Relaxed structures from a DFT study of B in place of Ga paired with Sc in place of Ga at the 180° domain wall on (10-10) in wurtzite GaN

They can include metastable forms and reference structures, such as a clean host or a free molecule. Learned potentials proposed many of the starting structures, and made any amorphous part.

The defect with the wall at one place (BGa106N108Sc), relaxed in r2SCAN+rVV10:
216
Lattice="10.3488 0 0 0 9.5308 0 0.0003 1.5883 24.8542" pbc="T T T"
N 2.854 2.295 0.964
Ga 4.833 2.295 0.972
N 8.029 2.294 0.959
Ga 10.01 2.296 0.966
N 2.853 5.471 0.96
Ga 4.832 5.471 0.968
N 8.033 5.471 0.953
Ga 10.013 5.471 0.951
N 2.853 8.648 0.964
Ga 4.833 8.648 0.972
N 8.029 8.648 0.959
Ga 10.01 8.647 0.966
Ga 2.226 0.706 1.843
Ga 7.402 0.706 1.839
Ga 2.226 3.884 1.842
Ga 7.403 3.884 1.837
Ga 2.226 7.059 1.842
Ga 7.403 7.058 1.837
N 0.285 0.706 1.856
N 5.46 0.706 1.859
N 0.285 3.886 1.853
N 5.461 3.884 1.858
N 0.285 7.057 1.853
N 5.461 7.058 1.858
N 2.861 0.705 3.69
Ga 4.809 0.706 3.699
N 8.037 0.706 3.686
Ga 9.984 0.705 3.698
N 2.862 3.883 3.689
Ga 4.81 3.883 3.698
N 8.037 3.883 3.684
Ga 9.984 3.885 3.696
N 2.862 7.059 3.689
Ga 4.81 7.059 3.698
N 8.037 7.059 3.684
Ga 9.984 7.058 3.696
N 0.274 2.295 4.609
Ga 2.221 2.295 4.598
N 5.449 2.295 4.608
Ga 7.396 2.295 4.594
N 0.274 5.471 4.612
Ga 2.221 5.471 4.599
N 5.448 5.471 4.609
Ga 7.396 5.471 4.594
N 0.273 8.647 4.61
Ga 2.221 8.647 4.599
N 5.448 8.648 4.608
Ga 7.396 8.648 4.594
N 2.868 2.294 6.44
N 8.044 2.294 6.434
N 2.867 5.472 6.441
N 8.044 5.47 6.434
N 2.867 8.647 6.441
N 8.044 8.649 6.434
Ga 4.81 2.294 6.454
Ga 9.985 2.295 6.457
Ga 4.809 5.471 6.454
Ga 9.985 5.472 6.46
Ga 4.809 8.648 6.454
Ga 9.985 8.647 6.459
N 0.261 0.706 7.343
Ga 2.241 0.706 7.329
N 5.437 0.705 7.334
Ga 7.416 0.706 7.321
N 0.261 3.882 7.343
Ga 2.241 3.882 7.329
N 5.437 3.883 7.334
Ga 7.416 3.882 7.322
Ga 2.239 7.059 7.332
N 5.436 7.059 7.333
Ga 7.416 7.059 7.318
N 0.259 7.059 7.35
Ga 0.332 0.707 9.289
N 2.31 0.706 9.273
Ga 5.505 0.705 9.277
N 7.486 0.706 9.265
Ga 0.332 3.881 9.29
N 2.31 3.882 9.273
Ga 5.505 3.883 9.278
N 7.486 3.882 9.265
Ga 0.333 7.059 9.3
N 2.309 7.059 9.276
Ga 5.506 7.059 9.277
N 7.488 7.059 9.259
Ga 8.11 2.294 10.15
Ga 8.113 5.473 10.142
Ga 8.113 8.646 10.141
Ga 2.935 2.294 10.156
N 4.877 2.294 10.165
N 10.052 2.294 10.186
Ga 2.934 5.47 10.157
N 4.877 5.471 10.165
N 10.055 5.465 10.189
Ga 2.934 8.649 10.157
N 4.877 8.647 10.165
N 10.055 8.654 10.189
Ga 0.35 2.294 12.029
N 2.295 2.294 12
Ga 5.527 2.294 12.004
N 7.475 2.294 11.995
Ga 0.35 5.459 12.036
N 2.296 5.468 12.003
Ga 5.528 5.471 12.003
N 7.475 5.478 11.979
Ga 5.528 8.648 12.003
N 7.475 8.641 11.979
Ga 0.35 8.66 12.035
N 2.296 8.651 12.002
Ga 2.933 3.88 12.916
N 4.879 3.882 12.909
Ga 8.103 3.896 12.902
Ga 2.933 7.059 12.914
N 4.885 7.059 12.914
Ga 8.107 7.059 12.908
N 10.057 7.059 12.925
Ga 2.932 10.239 12.916
N 4.879 10.237 12.909
Ga 8.103 10.223 12.902
N 10.061 3.863 12.98
N 10.06 10.255 12.98
Ga 5.495 3.889 14.75
N 7.436 3.949 14.711
N 7.469 7.059 14.745
Ga 5.495 10.23 14.75
N 7.436 10.171 14.711
Ga 0.379 3.864 14.832
N 2.315 3.888 14.756
Ga 0.35 7.059 14.759
N 2.298 7.059 14.75
Ga 5.524 7.059 14.751
N 2.315 10.231 14.756
Ga 0.379 10.255 14.832
Ga 2.873 2.294 15.71
N 4.85 2.294 15.683
Sc 8.152 2.294 15.701
Ga 2.941 5.478 15.671
N 4.884 5.478 15.673
Ga 8.103 5.487 15.66
N 10.053 5.473 15.669
Ga 2.941 8.641 15.671
N 4.884 8.641 15.673
Ga 8.103 8.632 15.66
N 10.052 8.646 15.669
N 10.244 2.294 15.951
B 0.396 2.294 17.487
N 2.058 2.294 17.52
Ga 5.484 2.294 17.523
Ga 0.349 5.42 17.49
N 2.292 5.474 17.499
Ga 5.524 5.457 17.507
N 7.492 5.45 17.51
N 2.292 8.646 17.499
Ga 0.349 8.699 17.49
Ga 5.524 8.662 17.507
N 7.491 8.669 17.51
N 7.4 2.295 17.589
N 10.158 3.664 18.28
N 10.158 10.456 18.281
Ga 8.169 3.846 18.41
Ga 2.868 3.861 18.403
N 4.828 3.88 18.41
Ga 2.94 7.06 18.409
N 4.895 7.06 18.409
Ga 8.115 7.06 18.411
N 10.066 7.06 18.393
N 4.828 10.24 18.41
Ga 2.868 10.259 18.403
Ga 8.169 10.273 18.41
Ga 0.355 3.835 20.186
Ga 5.524 3.882 20.23
N 7.487 3.886 20.233
Ga 0.356 7.06 20.227
N 2.306 7.06 20.243
Ga 5.526 7.06 20.247
N 7.476 7.06 20.243
Ga 5.524 10.238 20.23
N 7.487 10.233 20.233
Ga 0.355 10.285 20.186
N 2.297 3.878 20.252
N 2.297 10.241 20.252
N 10.069 5.447 21.106
Ga 2.944 5.468 21.147
Ga 8.121 5.47 21.144
Ga 8.121 8.65 21.144
Ga 2.944 8.652 21.147
N 10.07 8.673 21.106
Ga 2.951 2.295 21.155
N 4.899 2.295 21.157
Ga 8.113 2.295 21.152
N 10.056 2.295 21.157
N 4.892 5.468 21.156
N 4.892 8.652 21.156
Ga 0.353 2.295 22.994
N 2.295 2.294 22.99
Ga 5.526 2.295 23.003
N 7.466 2.295 22.988
Ga 0.351 5.462 22.97
N 2.292 5.47 22.983
Ga 5.527 5.47 22.999
N 7.469 5.47 22.981
N 2.292 8.649 22.983
Ga 5.527 8.65 22.999
N 7.469 8.65 22.981
Ga 0.351 8.658 22.97
N 10.074 7.06 23.849
Ga 2.919 3.884 23.875
N 4.899 3.884 23.883
Ga 8.096 3.883 23.871
N 10.075 3.885 23.874
Ga 2.916 7.06 23.87
N 4.899 7.06 23.879
Ga 8.095 7.06 23.864
Ga 2.919 10.235 23.875
N 4.899 10.236 23.883
Ga 8.095 10.236 23.871
N 10.074 10.235 23.874

The defect with the wall at one place (BGa106N108Sc), relaxed in r2SCAN+rVV10:
216
Lattice="10.3488 0 0 0 9.5308 0 0.0003 1.5883 24.8542" pbc="T T T"
N 2.851 2.294 0.975
Ga 4.832 2.294 0.984
N 8.03 2.294 0.963
Ga 10.008 2.294 0.997
N 2.853 5.471 0.972
Ga 4.833 5.471 0.983
N 8.029 5.472 0.969
Ga 10.008 5.472 0.99
N 2.853 8.648 0.973
Ga 4.833 8.648 0.984
N 8.029 8.647 0.969
Ga 10.008 8.647 0.99
Ga 7.401 0.708 1.843
Ga 7.401 3.88 1.843
N 0.284 0.701 1.888
Ga 2.226 0.704 1.859
N 5.458 0.705 1.871
N 0.284 3.887 1.888
Ga 2.226 3.884 1.858
N 5.458 3.883 1.871
N 0.283 7.059 1.885
Ga 2.226 7.059 1.857
N 5.46 7.059 1.871
Ga 7.402 7.059 1.851
N 2.857 0.703 3.706
Ga 4.804 0.705 3.709
N 8.036 0.712 3.68
Ga 9.98 0.695 3.732
N 2.857 3.885 3.706
Ga 4.804 3.882 3.709
N 8.036 3.875 3.68
Ga 9.98 3.892 3.731
N 2.862 7.059 3.7
Ga 4.808 7.059 3.708
N 8.029 7.059 3.698
Ga 9.976 7.059 3.726
N 0.271 2.294 4.63
Ga 2.221 2.294 4.619
N 5.45 2.294 4.617
Ga 7.402 2.294 4.608
Ga 2.223 5.477 4.623
N 5.442 5.47 4.623
Ga 7.397 5.455 4.598
Ga 2.223 8.642 4.623
N 5.442 8.649 4.623
Ga 7.397 8.663 4.598
N 0.275 5.488 4.662
N 0.275 8.63 4.662
N 8.031 2.294 6.449
N 8.068 5.386 6.401
N 8.069 8.733 6.401
N 2.865 2.294 6.454
Ga 4.809 2.294 6.452
Ga 9.98 2.294 6.465
N 2.828 5.488 6.468
Ga 4.79 5.483 6.46
Ga 10 5.473 6.516
N 2.828 8.63 6.468
Ga 4.79 8.635 6.46
Ga 10 8.645 6.516
N 0.289 0.716 7.378
Ga 2.23 0.708 7.374
N 5.438 0.702 7.368
Ga 7.39 0.723 7.362
N 0.289 3.872 7.378
Ga 2.23 3.879 7.374
N 5.438 3.886 7.368
Ga 7.39 3.865 7.362
Ga 2.156 7.059 7.422
N 5.433 7.059 7.373
Sc 7.522 7.059 7.433
N 0.151 7.059 7.636
N 2.855 0.686 9.215
Ga 4.819 0.689 9.209
N 8.044 0.702 9.2
Ga 9.99 0.65 9.194
N 2.855 3.901 9.215
Ga 4.819 3.897 9.209
N 8.044 3.884 9.2
Ga 9.99 3.937 9.194
N 2.889 7.059 9.203
Ga 4.817 7.059 9.201
N 8.374 7.059 9.347
B 9.981 7.059 9.272
N 0.208 5.684 10.002
N 0.208 8.433 10.002
N 0.273 2.293 10.097
Ga 2.227 2.293 10.112
N 5.45 2.293 10.11
Ga 7.404 2.293 10.114
Ga 2.179 5.51 10.093
N 5.512 5.487 10.107
Ga 7.482 5.489 10.138
Ga 2.179 8.607 10.093
N 5.512 8.631 10.107
Ga 7.482 8.628 10.138
N 2.869 2.294 11.944
Ga 4.818 2.294 11.948
N 8.041 2.293 11.949
Ga 9.991 2.294 11.933
N 2.863 5.475 11.921
Ga 4.825 5.475 11.934
Ga 9.995 5.516 11.9
N 2.863 8.643 11.921
Ga 4.825 8.643 11.934
Ga 9.995 8.603 11.9
N 8.051 5.466 11.979
N 8.051 8.652 11.979
N 0.281 3.905 12.813
Ga 2.229 3.888 12.839
N 0.281 10.213 12.814
Ga 2.229 10.23 12.839
N 5.453 3.886 12.858
Ga 7.4 3.879 12.863
N 0.292 7.059 12.867
Ga 2.235 7.059 12.852
N 5.452 7.059 12.864
Ga 7.399 7.059 12.87
N 5.453 10.232 12.858
Ga 7.401 10.239 12.863
N 2.878 3.886 14.679
Ga 4.82 3.884 14.704
N 8.058 3.881 14.695
Ga 9.999 3.891 14.677
N 2.883 7.059 14.688
Ga 4.823 7.059 14.709
N 8.055 7.059 14.702
Ga 9.997 7.059 14.703
N 2.878 10.233 14.679
Ga 4.821 10.235 14.704
N 8.058 10.238 14.695
Ga 9.999 10.228 14.677
N 0.276 2.294 15.555
Ga 2.254 2.294 15.563
N 5.449 2.294 15.584
Ga 7.433 2.294 15.581
N 0.275 5.468 15.58
Ga 2.253 5.471 15.573
N 5.449 5.47 15.588
Ga 7.43 5.468 15.583
N 0.275 8.65 15.58
Ga 2.253 8.648 15.573
N 5.449 8.649 15.588
Ga 7.43 8.65 15.583
Ga 0.339 2.294 17.51
N 2.319 2.294 17.508
Ga 5.516 2.294 17.529
N 7.495 2.294 17.523
Ga 0.341 5.47 17.525
N 2.322 5.471 17.517
Ga 5.516 5.471 17.532
N 7.496 5.47 17.524
Ga 0.342 8.649 17.525
N 2.322 8.648 17.517
Ga 5.516 8.649 17.532
N 7.496 8.649 17.524
Ga 2.947 3.881 18.395
N 4.889 3.881 18.418
Ga 8.124 3.882 18.401
N 10.066 3.879 18.411
Ga 2.949 7.06 18.398
N 4.89 7.059 18.419
Ga 8.124 7.06 18.401
N 10.066 7.06 18.414
Ga 2.947 10.238 18.395
N 4.889 10.238 18.418
Ga 8.124 10.237 18.401
N 10.066 10.24 18.411
N 2.313 3.882 20.242
N 7.488 3.882 20.246
N 2.313 7.06 20.244
N 7.488 7.06 20.246
N 2.313 10.238 20.242
N 7.488 10.237 20.246
Ga 0.366 3.881 20.254
Ga 5.54 3.882 20.258
Ga 0.366 7.059 20.256
Ga 5.54 7.06 20.259
Ga 0.366 10.239 20.254
Ga 5.54 10.237 20.258
Ga 2.953 2.295 21.154
N 4.901 2.294 21.168
Ga 8.128 2.294 21.155
N 10.075 2.295 21.168
Ga 2.953 5.471 21.153
N 4.901 5.471 21.167
Ga 8.128 5.471 21.154
N 10.076 5.47 21.166
Ga 2.953 8.649 21.153
N 4.901 8.649 21.167
Ga 8.128 8.649 21.154
N 10.076 8.649 21.165
Ga 0.363 2.294 23.016
N 2.304 2.294 22.994
Ga 5.536 2.295 23.015
N 7.478 2.294 22.994
Ga 0.363 5.471 23.015
N 2.304 5.471 22.994
Ga 5.536 5.471 23.015
N 7.478 5.471 22.994
Ga 0.362 8.649 23.014
N 2.303 8.648 22.993
Ga 5.536 8.648 23.014
N 7.478 8.648 22.994
Ga 2.926 3.883 23.884
N 4.907 3.883 23.895
Ga 8.108 3.883 23.879
N 10.088 3.883 23.902
Ga 2.928 7.06 23.882
N 4.908 7.06 23.894
Ga 8.105 7.06 23.881
N 10.085 7.06 23.898
Ga 2.928 10.236 23.883
N 4.908 10.236 23.895
Ga 8.105 10.236 23.882
N 10.085 10.236 23.899

The defect with the wall at one place (BGa106N108Sc), relaxed in r2SCAN+rVV10:
216
Lattice="10.3488 0 0 0 9.5308 0 0.0003 1.5883 24.8542" pbc="T T T"
N 2.841 2.295 0.966
Ga 4.822 2.295 0.976
N 8.018 2.294 0.963
Ga 9.997 2.296 0.982
N 2.841 5.471 0.966
Ga 4.822 5.472 0.975
N 8.018 5.473 0.963
Ga 9.997 5.471 0.981
N 2.841 8.649 0.965
Ga 4.822 8.649 0.976
N 8.017 8.649 0.963
Ga 9.997 8.649 0.979
Ga 2.214 0.707 1.847
Ga 7.389 0.706 1.843
Ga 2.214 3.884 1.849
Ga 7.39 3.884 1.841
Ga 2.214 7.061 1.847
Ga 7.389 7.061 1.843
N 0.272 0.706 1.872
N 5.448 0.707 1.863
N 0.272 3.884 1.878
N 5.448 3.884 1.864
N 0.272 7.061 1.872
N 5.448 7.06 1.863
N 2.847 0.706 3.694
Ga 4.795 0.707 3.702
N 8.022 0.706 3.689
Ga 9.969 0.706 3.715
N 2.846 3.883 3.697
Ga 4.795 3.884 3.703
N 8.026 3.883 3.685
Ga 9.973 3.883 3.724
N 2.847 7.061 3.694
Ga 4.795 7.06 3.702
N 8.022 7.061 3.689
Ga 9.969 7.061 3.714
N 0.259 2.289 4.637
Ga 2.206 2.293 4.605
N 5.434 2.296 4.612
Ga 7.384 2.298 4.593
N 0.259 5.478 4.636
Ga 2.206 5.474 4.605
N 5.435 5.471 4.612
Ga 7.384 5.469 4.593
N 0.256 8.649 4.634
Ga 2.203 8.649 4.604
N 5.433 8.649 4.609
Ga 7.382 8.649 4.599
N 2.85 2.292 6.446
N 8.034 2.3 6.427
N 2.85 5.475 6.446
N 8.034 5.467 6.427
N 2.844 8.649 6.445
N 8.024 8.649 6.442
Ga 4.792 2.297 6.457
Ga 9.974 2.283 6.492
Ga 4.792 5.47 6.457
Ga 9.974 5.484 6.491
Ga 4.783 8.649 6.45
Ga 9.968 8.649 6.486
Ga 2.227 0.704 7.343
N 5.407 0.702 7.33
Ga 7.383 0.722 7.303
Ga 2.23 3.883 7.33
N 5.428 3.883 7.338
Ga 7.409 3.883 7.322
Ga 7.383 7.045 7.303
Ga 2.227 7.063 7.343
N 5.407 7.065 7.33
N 0.242 0.69 7.407
N 0.251 3.883 7.353
N 0.242 7.077 7.407
N 7.46 0.77 9.226
N 7.46 6.996 9.226
N 2.34 0.712 9.281
Ga 5.48 0.71 9.275
Ga 0.338 3.883 9.294
N 2.315 3.883 9.272
Ga 5.512 3.883 9.282
N 7.488 3.883 9.266
N 2.34 7.054 9.281
Ga 5.48 7.057 9.275
Ga 0.38 0.686 9.373
Ga 0.38 7.08 9.373
Ga 8.114 2.309 10.144
Ga 8.114 5.457 10.144
Ga 2.951 2.304 10.159
N 4.887 2.3 10.174
N 10.055 2.296 10.173
Ga 2.951 5.462 10.159
N 4.886 5.466 10.174
N 10.055 5.471 10.173
Ga 2.885 8.648 10.202
N 4.852 8.649 10.185
Sc 8.16 8.649 10.185
N 10.245 8.648 10.459
Ga 0.364 2.244 11.996
N 2.303 2.297 11.995
Ga 5.54 2.279 12.009
N 7.504 2.273 12.004
Ga 0.364 5.522 11.996
N 2.303 5.469 11.995
Ga 5.54 5.487 12.009
N 7.504 5.494 12.004
B 0.408 8.648 11.997
N 2.065 8.649 12.019
Ga 5.499 8.649 12.027
N 7.412 8.648 12.085
N 10.168 7.28 12.781
N 10.168 10.017 12.781
Ga 2.949 3.883 12.905
N 4.906 3.883 12.904
Ga 8.123 3.883 12.905
N 10.076 3.883 12.892
Ga 2.877 7.082 12.9
N 4.838 7.063 12.907
Ga 8.177 7.097 12.906
Ga 2.876 10.215 12.9
N 4.838 10.234 12.907
Ga 8.177 10.2 12.905
Ga 0.368 3.883 14.724
N 2.316 3.883 14.739
Ga 5.538 3.883 14.742
N 7.486 3.883 14.739
Ga 0.366 7.108 14.684
N 2.307 7.065 14.748
Ga 5.535 7.061 14.726
N 7.497 7.057 14.73
Ga 0.366 10.189 14.684
N 2.307 10.233 14.748
Ga 5.535 10.236 14.726
N 7.498 10.241 14.73
Ga 8.126 2.293 15.648
N 10.078 2.27 15.604
Ga 8.126 5.473 15.648
N 10.078 5.496 15.604
Ga 2.949 2.291 15.65
N 4.901 2.291 15.652
Ga 2.949 5.475 15.65
N 4.901 5.475 15.652
Ga 2.955 8.649 15.658
N 4.907 8.649 15.653
Ga 8.117 8.649 15.656
N 10.064 8.649 15.655
Ga 0.359 2.284 17.459
N 2.308 2.294 17.483
Ga 5.535 2.294 17.486
N 7.487 2.294 17.483
Ga 0.359 5.482 17.459
N 2.308 5.473 17.483
Ga 5.535 5.473 17.486
N 7.486 5.473 17.483
Ga 0.361 8.649 17.483
N 2.311 8.649 17.49
Ga 5.534 8.649 17.491
N 7.482 8.649 17.49
Ga 2.943 3.883 18.399
N 4.895 3.883 18.402
Ga 8.122 3.883 18.398
N 10.073 3.883 18.374
Ga 2.945 7.059 18.404
N 4.895 7.059 18.406
Ga 8.121 7.06 18.403
N 10.07 7.059 18.398
Ga 2.945 10.238 18.404
N 4.895 10.238 18.406
Ga 8.121 10.237 18.403
N 10.07 10.239 18.398
Ga 0.353 3.883 20.224
N 2.303 3.883 20.235
Ga 5.528 3.883 20.24
N 7.48 3.883 20.234
Ga 0.353 7.059 20.238
N 2.304 7.06 20.239
Ga 5.528 7.06 20.243
N 7.479 7.06 20.238
Ga 0.353 10.239 20.238
N 2.304 10.238 20.239
Ga 5.528 10.237 20.244
N 7.479 10.237 20.238
Ga 2.944 2.296 21.149
Ga 8.119 2.296 21.148
Ga 2.944 5.471 21.149
Ga 8.119 5.471 21.148
Ga 8.119 8.649 21.149
N 4.891 2.296 21.159
N 10.066 2.298 21.152
N 4.891 5.471 21.159
N 10.066 5.468 21.152
Ga 2.944 8.649 21.15
N 4.891 8.649 21.16
N 10.066 8.649 21.156
Ga 0.348 2.297 23.002
N 2.29 2.296 22.986
Ga 5.523 2.295 23.005
N 7.465 2.295 22.985
Ga 0.348 5.47 23.001
N 2.29 5.471 22.986
Ga 5.523 5.471 23.005
N 7.465 5.471 22.986
Ga 0.348 8.649 23.004
N 2.29 8.649 22.987
Ga 5.523 8.649 23.005
N 7.465 8.649 22.986
Ga 2.914 3.884 23.876
N 4.895 3.884 23.887
Ga 8.092 3.883 23.874
N 10.072 3.884 23.889
Ga 2.914 7.06 23.875
N 4.895 7.06 23.886
Ga 8.092 7.06 23.874
N 10.072 7.059 23.888
Ga 2.914 10.238 23.875
N 4.895 10.238 23.886
Ga 8.091 10.238 23.874
N 10.071 10.238 23.887

The defect with the wall at one place (BGa106N108Sc), relaxed in r2SCAN+rVV10:
216
Lattice="10.3488 0 0 0 9.5308 0 0.0003 1.5883 24.8542" pbc="T T T"
N 2.849 2.295 0.969
Ga 4.829 2.295 0.977
N 8.024 2.293 0.961
Ga 10.004 2.295 0.979
N 2.849 5.471 0.968
Ga 4.829 5.472 0.976
N 8.024 5.473 0.96
Ga 10.004 5.471 0.978
N 2.849 8.649 0.967
Ga 4.829 8.649 0.976
N 8.024 8.649 0.961
Ga 10.004 8.649 0.976
Ga 7.397 0.705 1.843
Ga 7.397 3.883 1.838
Ga 7.397 7.061 1.843
N 0.28 0.706 1.869
Ga 2.222 0.706 1.851
N 5.455 0.706 1.865
N 0.281 3.883 1.873
Ga 2.222 3.883 1.853
N 5.455 3.883 1.865
N 0.28 7.06 1.868
Ga 2.222 7.06 1.85
N 5.455 7.06 1.864
N 2.856 0.705 3.697
Ga 4.803 0.705 3.703
N 8.031 0.705 3.687
Ga 9.978 0.705 3.709
N 2.854 3.883 3.701
Ga 4.801 3.883 3.703
N 8.034 3.883 3.678
Ga 9.98 3.883 3.716
N 2.856 7.061 3.697
Ga 4.803 7.061 3.703
N 8.031 7.061 3.687
Ga 9.978 7.061 3.709
N 0.27 2.289 4.631
Ga 2.219 2.292 4.617
N 5.442 2.295 4.614
Ga 7.395 2.299 4.593
N 0.27 5.477 4.631
Ga 2.219 5.474 4.617
N 5.442 5.472 4.613
Ga 7.395 5.467 4.593
N 0.267 8.648 4.629
Ga 2.219 8.648 4.616
N 5.444 8.648 4.615
Ga 7.395 8.648 4.604
N 8.032 2.304 6.42
N 8.032 5.462 6.42
N 8.024 8.648 6.445
N 2.853 2.289 6.459
Ga 4.804 2.295 6.453
Ga 9.98 2.284 6.474
N 2.853 5.476 6.459
Ga 4.804 5.471 6.453
Ga 9.98 5.482 6.474
N 2.858 8.648 6.454
Ga 4.808 8.648 6.454
Ga 9.975 8.648 6.47
Ga 7.386 0.727 7.334
Ga 7.393 3.883 7.348
Ga 7.386 7.039 7.334
N 0.27 0.687 7.413
Ga 2.214 0.698 7.374
N 5.434 0.708 7.374
N 0.265 3.883 7.375
Ga 2.211 3.883 7.362
N 5.445 3.883 7.367
N 0.27 7.079 7.413
Ga 2.214 7.068 7.374
N 5.434 7.058 7.374
N 8.072 0.807 9.129
N 8.072 6.959 9.129
N 2.831 0.683 9.228
Ga 4.784 0.699 9.221
N 2.873 3.883 9.196
Ga 4.811 3.883 9.212
N 8.037 3.883 9.188
Ga 9.974 3.883 9.217
N 2.831 7.082 9.228
Ga 4.784 7.067 9.221
Ga 9.992 0.709 9.273
Ga 9.992 7.056 9.273
N 0.271 2.308 10.096
Ga 2.242 2.302 10.088
N 5.429 2.291 10.095
Ga 7.41 2.313 10.075
N 0.271 5.458 10.096
Ga 2.242 5.463 10.088
N 5.429 5.474 10.095
Ga 7.41 5.452 10.075
Ga 2.146 8.648 10.146
N 5.39 8.648 10.108
Sc 7.499 8.648 10.112
N 0.136 8.648 10.365
Ga 0.335 2.238 12.025
N 2.31 2.294 12.029
Ga 5.505 2.277 12.036
N 7.507 2.268 12.026
Ga 0.335 5.527 12.025
N 2.31 5.471 12.029
Ga 5.505 5.488 12.036
N 7.506 5.497 12.026
B 0.389 8.648 12.043
Ga 5.49 8.648 12.043
N 2.032 8.648 12.087
N 7.428 8.648 12.144
N 10.152 7.288 12.779
N 10.152 10.008 12.779
Ga 2.945 3.882 12.9
N 4.892 3.883 12.909
Ga 8.115 3.883 12.891
N 10.06 3.882 12.891
Ga 2.875 7.08 12.9
N 4.824 7.07 12.906
Ga 8.181 7.094 12.902
Ga 2.875 10.216 12.9
N 4.825 10.226 12.906
Ga 8.181 10.201 12.902
Ga 0.366 3.883 14.726
N 2.312 3.883 14.741
Ga 5.538 3.883 14.747
N 7.483 3.883 14.737
Ga 0.365 7.108 14.69
Ga 5.538 7.062 14.73
N 7.496 7.052 14.735
Ga 0.365 10.188 14.69
Ga 5.539 10.234 14.73
N 7.496 10.244 14.735
N 2.303 7.064 14.752
N 2.303 10.232 14.752
Ga 2.945 2.292 15.65
N 4.897 2.289 15.649
Ga 8.122 2.295 15.648
N 10.074 2.27 15.602
Ga 2.945 5.474 15.65
N 4.897 5.476 15.65
Ga 8.121 5.47 15.648
N 10.074 5.495 15.602
Ga 2.952 8.648 15.659
N 4.904 8.648 15.652
Ga 8.112 8.648 15.653
N 10.06 8.648 15.655
Ga 0.358 2.284 17.458
N 2.307 2.293 17.485
Ga 5.534 2.293 17.486
N 7.485 2.295 17.485
Ga 0.358 5.481 17.458
N 2.307 5.472 17.485
Ga 5.534 5.473 17.486
N 7.485 5.471 17.485
Ga 0.359 8.648 17.484
N 2.309 8.648 17.492
Ga 5.533 8.648 17.491
N 7.48 8.648 17.49
Ga 2.942 3.883 18.399
N 4.894 3.883 18.401
Ga 8.121 3.883 18.399
N 10.072 3.883 18.373
Ga 2.944 7.058 18.405
N 4.894 7.059 18.406
Ga 8.12 7.059 18.402
N 10.069 7.058 18.397
Ga 2.944 10.238 18.405
N 4.894 10.238 18.406
Ga 8.12 10.237 18.402
N 10.069 10.239 18.397
Ga 0.354 3.883 20.224
N 2.304 3.883 20.236
Ga 5.529 3.883 20.24
N 7.481 3.883 20.235
Ga 0.355 7.058 20.237
N 2.305 7.059 20.24
Ga 5.529 7.059 20.243
N 7.48 7.059 20.238
Ga 0.355 10.238 20.237
N 2.305 10.237 20.24
Ga 5.529 10.237 20.243
N 7.48 10.237 20.238
Ga 2.946 2.296 21.15
Ga 8.121 2.295 21.147
Ga 2.946 5.47 21.15
Ga 8.121 5.471 21.148
Ga 8.121 8.648 21.148
N 4.893 2.296 21.158
N 10.068 2.298 21.151
N 4.893 5.47 21.159
N 10.068 5.468 21.151
Ga 2.946 8.648 21.151
N 4.893 8.648 21.159
N 10.068 8.648 21.154
Ga 0.353 2.296 23
N 2.294 2.295 22.988
Ga 5.526 2.295 23.004
N 7.469 2.295 22.985
Ga 0.353 5.47 23
N 2.294 5.471 22.988
Ga 5.527 5.471 23.005
N 7.469 5.471 22.985
Ga 0.353 8.648 23.002
N 2.294 8.648 22.989
Ga 5.527 8.648 23.005
N 7.469 8.649 22.985
Ga 2.919 3.883 23.878
N 4.899 3.883 23.887
Ga 8.096 3.882 23.873
N 10.076 3.883 23.887
Ga 2.919 7.059 23.878
N 4.899 7.06 23.887
Ga 8.096 7.06 23.873
N 10.076 7.059 23.885
Ga 2.919 10.237 23.877
N 4.899 10.237 23.887
Ga 8.096 10.237 23.873
N 10.076 10.238 23.884
